Relaxed surfaces of Ti3GaC2 (P63/mmc)

Miller indices refer to the conventional cell with roughly a = 3.1 Å, c = 18.1 Å. A slab's termination, or an adsorbate's site, needn't be the most stable one. Unless it was free, the lattice is the bulk crystal's, which may come from another functional.

A (10-10) slab (12 C, 6 Ga and 18 Ti atoms), relaxed in r2SCAN:
36
Lattice="3.0784 0 0 0 18.2496 0 0 0 25.3638" pbc="T T F"
Ga 0 4.562 7.706
Ti 1.539 2.394 8.412
Ti 1.539 6.731 8.412
C 0 1.282 9.137
C 0 7.843 9.137
Ti 1.539 0.05 10.137
Ga 1.539 4.562 10.147
Ti 1.539 9.075 10.137
C 0 10.409 10.845
C 0 16.965 10.845
Ti 0 2.386 10.971
Ti 0 6.739 10.971
Ti 1.539 11.458 11.731
Ti 1.539 15.916 11.731
C 1.539 1.29 11.828
C 1.539 7.835 11.828
Ga 0 13.687 12.63
Ti 0 0 12.682
Ga 0 4.562 12.733
Ti 0 9.125 12.682
C 1.539 10.415 13.535
C 1.539 16.96 13.535
Ti 1.539 2.333 13.633
Ti 1.539 6.791 13.633
Ti 0 11.51 14.393
Ti 0 15.864 14.393
C 0 1.285 14.519
C 0 7.84 14.519
Ti 1.539 9.175 15.227
Ga 1.539 13.687 15.217
Ti 1.539 18.199 15.227
C 0 10.407 16.226
C 0 16.967 16.226
Ti 1.539 11.519 16.951
Ti 1.539 15.856 16.951
Ga 0 13.687 17.658

A (10-10) slab with OH added as an adsorbate (24 C, 12 Ga, 1 H, 1 O and 36 Ti atoms), relaxed in r2SCAN with the first 56 atoms held:
74
Lattice="6.1567 0 0 0 18.2496 0 0 0 25.3638" pbc="T T F"
Ga 0 4.562 6.456
Ga 3.078 4.562 6.456
Ti 1.539 2.394 7.162
Ti 4.618 2.394 7.162
Ti 1.539 6.731 7.162
Ti 4.618 6.731 7.162
C 0 1.282 7.887
C 3.078 1.282 7.887
C 0 7.843 7.887
C 3.078 7.843 7.887
Ti 1.539 0.05 8.887
Ti 4.618 0.05 8.887
Ga 1.539 4.562 8.897
Ga 4.618 4.562 8.897
Ti 1.539 9.075 8.887
Ti 4.618 9.075 8.887
C 0 10.409 9.595
C 3.078 10.409 9.595
C 0 16.965 9.595
C 3.078 16.965 9.595
Ti 0 2.386 9.721
Ti 3.078 2.386 9.721
Ti 0 6.739 9.721
Ti 3.078 6.739 9.721
Ti 1.539 11.458 10.481
Ti 4.618 11.458 10.481
Ti 1.539 15.916 10.481
Ti 4.618 15.916 10.481
C 1.539 1.29 10.578
C 4.618 1.29 10.578
C 1.539 7.835 10.578
C 4.618 7.835 10.578
Ti 0 0 11.432
Ti 3.078 0 11.432
Ti 0 9.125 11.432
Ti 3.078 9.125 11.432
Ga 0 13.687 11.38
Ga 3.078 13.687 11.38
Ga 0 4.562 11.483
Ga 3.078 4.562 11.483
C 1.539 10.415 12.285
C 4.618 10.415 12.285
C 1.539 16.96 12.285
C 4.618 16.96 12.285
Ti 1.539 2.333 12.383
Ti 4.618 2.333 12.383
Ti 1.539 6.791 12.383
Ti 4.618 6.791 12.383
Ti 0 11.51 13.143
Ti 3.078 11.51 13.143
Ti 0 15.864 13.143
Ti 3.078 15.864 13.143
C 0 1.285 13.269
C 3.078 1.285 13.269
C 0 7.84 13.269
C 3.078 7.84 13.269
Ga 1.594 13.713 13.878
Ga 4.563 13.713 13.879
Ti 1.537 9.169 13.976
Ti 4.619 9.169 13.976
Ti 1.551 18.197 13.981
Ti 4.606 18.197 13.981
C 0 16.996 14.854
C 0 10.369 14.988
C 3.078 10.365 14.982
C 3.078 16.992 15.024
Ti 1.555 11.496 15.676
Ti 4.602 11.496 15.676
Ti 1.45 15.938 15.822
Ti 4.706 15.938 15.822
Ga 0 13.586 15.995
Ga 3.078 13.704 16.346
O 0 16.119 17.328
H 0 15.577 18.123

A (10-10) slab with OH added as an adsorbate (24 C, 12 Ga, 1 H, 1 O and 36 Ti atoms), relaxed in r2SCAN with the first 56 atoms held:
74
Lattice="6.1567 0 0 0 18.2496 0 0 0 25.3638" pbc="T T F"
Ga 0 4.562 6.456
Ga 3.078 4.562 6.456
Ti 1.539 2.394 7.162
Ti 4.618 2.394 7.162
Ti 1.539 6.731 7.162
Ti 4.618 6.731 7.162
C 0 1.282 7.887
C 3.078 1.282 7.887
C 0 7.843 7.887
C 3.078 7.843 7.887
Ti 1.539 0.05 8.887
Ti 4.618 0.05 8.887
Ga 1.539 4.562 8.897
Ga 4.618 4.562 8.897
Ti 1.539 9.075 8.887
Ti 4.618 9.075 8.887
C 0 10.409 9.595
C 3.078 10.409 9.595
C 0 16.965 9.595
C 3.078 16.965 9.595
Ti 0 2.386 9.721
Ti 3.078 2.386 9.721
Ti 0 6.739 9.721
Ti 3.078 6.739 9.721
Ti 1.539 11.458 10.481
Ti 4.618 11.458 10.481
Ti 1.539 15.916 10.481
Ti 4.618 15.916 10.481
C 1.539 1.29 10.578
C 4.618 1.29 10.578
C 1.539 7.835 10.578
C 4.618 7.835 10.578
Ti 0 0 11.432
Ti 3.078 0 11.432
Ti 0 9.125 11.432
Ti 3.078 9.125 11.432
Ga 0 13.687 11.38
Ga 3.078 13.687 11.38
Ga 0 4.562 11.483
Ga 3.078 4.562 11.483
C 1.539 10.415 12.285
C 4.618 10.415 12.285
C 1.539 16.96 12.285
C 4.618 16.96 12.285
Ti 1.539 2.333 12.383
Ti 4.618 2.333 12.383
Ti 1.539 6.791 12.383
Ti 4.618 6.791 12.383
Ti 0 11.51 13.143
Ti 3.078 11.51 13.143
Ti 0 15.864 13.143
Ti 3.078 15.864 13.143
C 0 1.285 13.269
C 3.078 1.285 13.269
C 0 7.84 13.269
C 3.078 7.84 13.269
Ga 1.538 13.711 13.902
Ga 4.619 13.692 13.906
Ti 1.539 9.17 13.974
Ti 4.618 9.173 13.978
Ti 1.539 18.2 13.97
Ti 4.618 18.204 13.982
C 3.094 16.98 14.944
C 6.14 16.98 14.945
C 3.081 10.381 14.981
C 6.155 10.381 14.98
Ti 1.539 11.494 15.684
Ti 4.618 11.519 15.672
Ti 4.617 15.898 15.702
Ti 1.54 16.001 15.942
Ga 0.026 13.68 16.247
Ga 3.051 13.679 16.242
O 1.557 16.526 17.688
H 1.514 16.22 18.592

A (10-10) slab (24 C, 12 Ga and 36 Ti atoms), relaxed in r2SCAN with the first 56 atoms held:
72
Lattice="6.1567 0 0 0 18.2496 0 0 0 25.3638" pbc="T T F"
Ga 0 4.562 6.456
Ga 3.078 4.562 6.456
Ti 1.539 2.394 7.162
Ti 4.618 2.394 7.162
Ti 1.539 6.731 7.162
Ti 4.618 6.731 7.162
C 0 1.282 7.887
C 3.078 1.282 7.887
C 0 7.843 7.887
C 3.078 7.843 7.887
Ti 1.539 0.05 8.887
Ti 4.618 0.05 8.887
Ga 1.539 4.562 8.897
Ga 4.618 4.562 8.897
Ti 1.539 9.075 8.887
Ti 4.618 9.075 8.887
C 0 10.409 9.595
C 3.078 10.409 9.595
C 0 16.965 9.595
C 3.078 16.965 9.595
Ti 0 2.386 9.721
Ti 3.078 2.386 9.721
Ti 0 6.739 9.721
Ti 3.078 6.739 9.721
Ti 1.539 11.458 10.481
Ti 4.618 11.458 10.481
Ti 1.539 15.916 10.481
Ti 4.618 15.916 10.481
C 1.539 1.29 10.578
C 4.618 1.29 10.578
C 1.539 7.835 10.578
C 4.618 7.835 10.578
Ti 0 0 11.432
Ti 3.078 0 11.432
Ti 0 9.125 11.432
Ti 3.078 9.125 11.432
Ga 0 13.687 11.38
Ga 3.078 13.687 11.38
Ga 0 4.562 11.483
Ga 3.078 4.562 11.483
C 1.539 10.415 12.285
C 4.618 10.415 12.285
C 1.539 16.96 12.285
C 4.618 16.96 12.285
Ti 1.539 2.333 12.383
Ti 4.618 2.333 12.383
Ti 1.539 6.791 12.383
Ti 4.618 6.791 12.383
Ti 0 11.51 13.143
Ti 3.078 11.51 13.143
Ti 0 15.864 13.143
Ti 3.078 15.864 13.143
C 0 1.285 13.269
C 3.078 1.285 13.269
C 0 7.84 13.269
C 3.078 7.84 13.269
Ti 1.539 9.175 13.978
Ti 4.618 9.175 13.978
Ga 1.54 13.687 13.959
Ga 4.617 13.687 13.959
Ti 1.539 18.2 13.977
Ti 4.618 18.2 13.977
C 0 10.404 14.978
C 3.078 10.405 14.976
C 0 16.97 14.978
C 3.078 16.969 14.976
Ti 1.539 11.522 15.699
Ti 4.618 11.522 15.699
Ti 1.539 15.852 15.699
Ti 4.618 15.852 15.699
Ga 0 13.687 16.412
Ga 3.078 13.687 16.41
